Relaxed structures: GaAs/Al0.4375Ga0.5625As on AlAs0.875Sb0.125(001)

Each layer is strained to the substrate's lattice, and an alloy is one quasirandom cell.

A superlattice of the two layers (Al10As48Ga38), relaxed in r2SCAN:
96
Lattice="8.1006 0 0 0 8.1006 0 0 0 33.5187" pbc="T T T"
Ga 4.052 0.001 0.691
Ga 8.099 0.001 0.69
Ga 4.052 4.05 0.691
Ga 8.099 4.05 0.69
As 2.025 0 2.086
As 2.025 4.05 2.087
As 6.076 4.051 2.088
As 6.076 8.1 2.088
Ga 2.025 2.025 3.484
Ga 6.076 2.025 3.483
Ga 2.025 6.075 3.484
Ga 6.076 6.075 3.485
As 0 2.025 4.88
As 4.05 2.025 4.88
As 0 6.076 4.881
As 4.05 6.076 4.88
Ga 0 0 6.277
Ga 4.05 0 6.277
Ga 0 4.05 6.277
Ga 4.05 4.05 6.277
As 2.025 0 7.673
As 6.076 0 7.673
As 2.025 4.05 7.673
As 6.076 4.05 7.673
Ga 2.025 2.025 9.069
Ga 6.076 2.025 9.069
Ga 2.025 6.075 9.069
Ga 6.076 6.075 9.069
As 0 2.025 10.465
As 4.05 2.025 10.464
As 0 6.075 10.465
As 4.05 6.075 10.464
Ga 0 0 11.862
Ga 4.05 0 11.86
Ga 0 4.05 11.862
Ga 4.05 4.05 11.86
As 2.026 0 13.256
As 6.074 0 13.256
As 6.074 4.05 13.256
As 2.026 4.05 13.256
Ga 2.025 2.025 14.653
Ga 6.075 2.025 14.653
Ga 2.025 6.076 14.652
Ga 6.075 6.076 14.651
As 4.051 6.076 16.049
As 0 2.025 16.053
As 4.05 2.025 16.051
As 8.099 6.076 16.051
Al 0.001 4.052 17.44
Ga 4.051 4.052 17.448
Al 0.001 8.099 17.441
Ga 4.051 8.099 17.449
As 2.022 0.002 18.842
As 6.078 0 18.84
As 2.024 4.049 18.84
As 6.077 4.05 18.838
Al 2.027 2.027 20.237
Ga 6.072 2.027 20.241
Ga 2.027 6.074 20.237
Ga 6.073 6.073 20.239
As 0.001 2.024 21.634
As 4.049 2.026 21.634
As 0 6.077 21.635
As 4.05 6.075 21.635
Ga 4.053 -0.001 23.033
Al 8.1 0 23.031
Ga 4.053 4.051 23.033
Ga 8.099 4.052 23.03
As 2.024 0.001 24.429
As 6.077 0.001 24.43
As 2.026 4.05 24.433
As 6.075 4.048 24.433
Al 2.026 2.024 25.825
Al 6.075 2.023 25.83
Al 2.024 6.076 25.821
Ga 6.073 6.075 25.826
As 0.001 2.025 27.222
As 4.049 2.026 27.22
As 0.001 6.076 27.223
As 4.048 6.075 27.221
Al 0 4.052 28.616
Ga 4.052 4.052 28.624
Al 0 8.099 28.617
Ga 4.052 8.099 28.624
As 2.023 0.001 30.017
As 6.078 0 30.017
As 2.023 4.05 30.017
As 6.079 4.05 30.017
Al 2.029 2.026 31.414
Ga 6.073 2.025 31.418
Ga 2.028 6.075 31.415
Ga 6.072 6.075 31.416
As 0.002 2.025 32.808
As 4.049 2.025 32.812
As 0 6.076 32.811
As 4.05 6.076 32.814
